Relaxed point defects in Sn4B2O11 (P2)

Each is one defect in a periodic cell, named by the atoms that it adds and removes. Nearby atoms may have rearranged, and its site needn't be the most stable one. Unless it was free, the lattice is the bulk crystal's, which may come from another functional.

Sn in place of one B atom (B23O132Sn49, charge +1), loosely relaxed in r2SCAN:
204
Lattice="6.7198 -6.4299 0.0024 6.7198 6.4299 0.0024 -0.8127 0 27.1319" pbc="T T T"
O 5.042 -3.264 0.356
O 5.036 -0.049 0.355
O 11.764 -0.048 0.357
O 5.038 3.167 0.355
Sn 5.031 -1.66 1.646
Sn 5.031 1.555 1.646
Sn 11.753 1.554 1.65
Sn 5.032 4.772 1.647
O 7.09 -4.874 1.7
Sn 8.397 -3.264 1.685
O 2.979 -1.662 1.69
O 7.089 -1.656 1.699
O 9.699 -1.656 1.69
Sn 1.678 -0.053 1.682
Sn 8.398 -0.05 1.698
O 2.978 1.559 1.69
O 7.087 1.553 1.697
O 9.701 1.555 1.689
Sn 8.397 3.158 1.694
O 7.09 4.767 1.697
O 5.031 -3.272 2.96
O 5.028 -0.057 2.957
O 11.748 -0.057 2.963
O 5.031 3.159 2.958
O 8.4 -3.265 3.736
O 1.686 -0.08 3.731
O 8.403 -0.058 3.761
O 8.402 3.135 3.751
O 6.342 -4.897 5.022
Sn 5.042 -3.288 4.993
Sn 1.679 -1.693 5.035
O 6.339 -1.676 5.036
Sn 8.397 -1.67 5.047
Sn 5.035 -0.075 4.989
Sn 11.759 -0.075 4.998
Sn 1.678 1.543 4.993
O 3.735 1.537 5.042
O 6.335 1.531 5.04
Sn 5.042 3.144 4.992
O 6.341 4.751 5.033
O 3.737 -1.683 5.05
O 10.456 -1.679 5.057
Sn 8.397 1.535 5.076
O 10.46 1.534 5.064
O 8.376 -3.3 6.328
O 1.661 -0.056 6.305
O 8.381 -0.087 6.383
O 8.366 3.135 6.361
O 5.107 -3.3 7.066
O 5.056 -0.071 7.07
O 11.783 -0.077 7.076
O 5.04 3.133 7.064
O 3.023 -1.721 8.206
Sn 5.044 -4.891 8.317
Sn 5.039 -1.681 8.305
Sn 1.716 -0.133 8.313
Sn 5.05 1.537 8.311
O 9.73 1.515 8.328
Sn 5.043 4.74 8.314
O 7.105 -4.907 8.44
Sn 8.407 -3.294 8.356
O 7.087 -1.706 8.433
O 9.719 -1.719 8.377
O 2.996 1.543 8.375
O 7.084 1.519 8.415
Sn 8.419 3.128 8.434
O 7.071 4.728 8.356
Sn 8.422 -0.086 8.455
O 4.923 -3.246 9.693
O 4.96 -0.058 9.708
O 11.688 -0.068 9.693
O 4.947 3.142 9.703
O 1.945 -0.349 10.284
O 8.626 3.057 10.42
O 8.612 -0.234 10.457
O 8.462 -3.475 10.561
B 5.337 -3.048 11.016
B 5.4 0.169 11.021
B 12.017 0.27 11.002
B 5.385 3.336 11.024
O 6.191 -5.116 11.132
O 6.495 -2.266 11.171
O 6.589 0.811 11.188
O 6.561 3.982 11.211
B 7.88 0.329 11.428
Sn 1.43 1.092 11.388
B 7.869 3.526 11.415
B 7.755 -2.669 11.483
O 4.562 2.965 12.043
O 4.516 -3.231 12.08
O 11.442 -0.327 12.065
O 4.566 -0.081 12.07
O 8.347 0.354 12.73
O 8.331 3.517 12.724
O 8.262 -2.658 12.753
B 12.019 -0.189 13.318
O 1.9 0.962 13.257
B 5.06 2.994 13.345
O 6.671 6.057 13.337
B 5.011 -3.26 13.366
B 5.074 -0.122 13.367
O 6.307 -3.707 13.547
O 6.342 -0.615 13.538
O 6.336 2.533 13.538
B 7.529 -3.152 13.819
B 7.588 -0.071 13.773
B 7.582 3.081 13.766
B 1.079 0.121 13.954
O 4.252 -2.906 14.421
O 11.245 0.085 14.379
O 4.317 0.26 14.412
O 4.301 3.433 14.367
O 8.032 -3.155 15.087
O 8.061 -0.042 15.062
O 8.045 3.112 15.064
O 1.404 -0.193 15.24
B 4.701 -2.839 15.737
B 11.589 0.313 15.705
B 4.757 0.355 15.73
B 4.754 3.568 15.68
O 6.042 4.119 15.837
O 6.13 -5.522 15.909
O 5.992 -2.323 15.938
O 6.044 0.878 15.917
B 7.191 -2.937 16.137
B 7.239 0.249 16.103
B 7.221 3.459 16.085
B 0.551 0.214 16.202
O 3.944 -3.28 16.728
O 3.987 -0.064 16.723
O 10.778 -0.05 16.684
O 4.008 3.15 16.691
O 7.621 -3.191 17.438
O 7.658 0.021 17.416
O 7.604 3.25 17.414
O 0.897 0.015 17.519
O 5.533 -4.804 18.738
Sn 4.193 -3.204 18.705
O 5.536 -1.593 18.737
Sn 4.192 0.008 18.707
Sn 10.917 0.009 18.681
O 5.534 1.617 18.726
Sn 4.197 3.225 18.679
O 5.534 4.832 18.727
O 2.879 -1.603 18.842
Sn 7.575 -1.591 18.822
O 9.604 -1.597 18.8
O 2.879 1.621 18.822
Sn 7.574 1.616 18.801
O 9.602 1.61 18.82
Sn 7.569 -4.803 18.862
Sn 7.572 4.82 18.851
O 7.551 -3.194 20.081
O 0.826 0.002 20.093
O 7.547 0.011 20.063
O 7.548 3.201 20.071
O 4.234 -3.222 20.773
O 4.233 -0.005 20.773
O 10.956 -0.006 20.76
O 4.233 3.209 20.758
O 6.276 -4.828 22.118
Sn 7.577 -3.218 22.139
O 2.157 -1.623 22.096
Sn 4.214 -1.618 22.066
O 6.272 -1.615 22.117
O 8.878 -1.615 22.093
Sn 10.936 -1.617 22.053
Sn 0.856 -0.011 22.138
Sn 7.576 -0.011 22.128
O 2.155 1.601 22.097
Sn 4.214 1.6 22.058
O 6.274 1.596 22.116
O 8.877 1.594 22.096
Sn 10.936 1.592 22.061
Sn 7.577 3.202 22.135
O 6.275 4.807 22.115
O 4.21 -3.233 23.378
O 4.208 -0.012 23.379
O 10.933 -0.018 23.377
O 4.209 3.203 23.374
O 7.589 -3.239 24.178
O 0.868 -0.026 24.174
O 7.588 -0.024 24.172
O 7.588 3.187 24.177
O 5.531 -4.857 25.447
Sn 4.224 -3.25 25.426
O 5.53 -1.64 25.447
Sn 4.222 -0.035 25.426
Sn 10.944 -0.036 25.426
O 5.529 1.576 25.447
Sn 4.222 3.183 25.424
O 5.532 4.788 25.447
Sn 7.587 -4.851 25.471
O 2.921 -1.641 25.455
Sn 7.586 -1.632 25.471
O 9.639 -1.638 25.462
O 2.92 1.577 25.457
Sn 7.587 1.577 25.473
O 9.641 1.574 25.462
Sn 7.588 4.793 25.472
O 7.578 -3.248 26.772
O 0.861 -0.035 26.771
O 7.577 -0.034 26.778
O 7.58 3.179 26.776
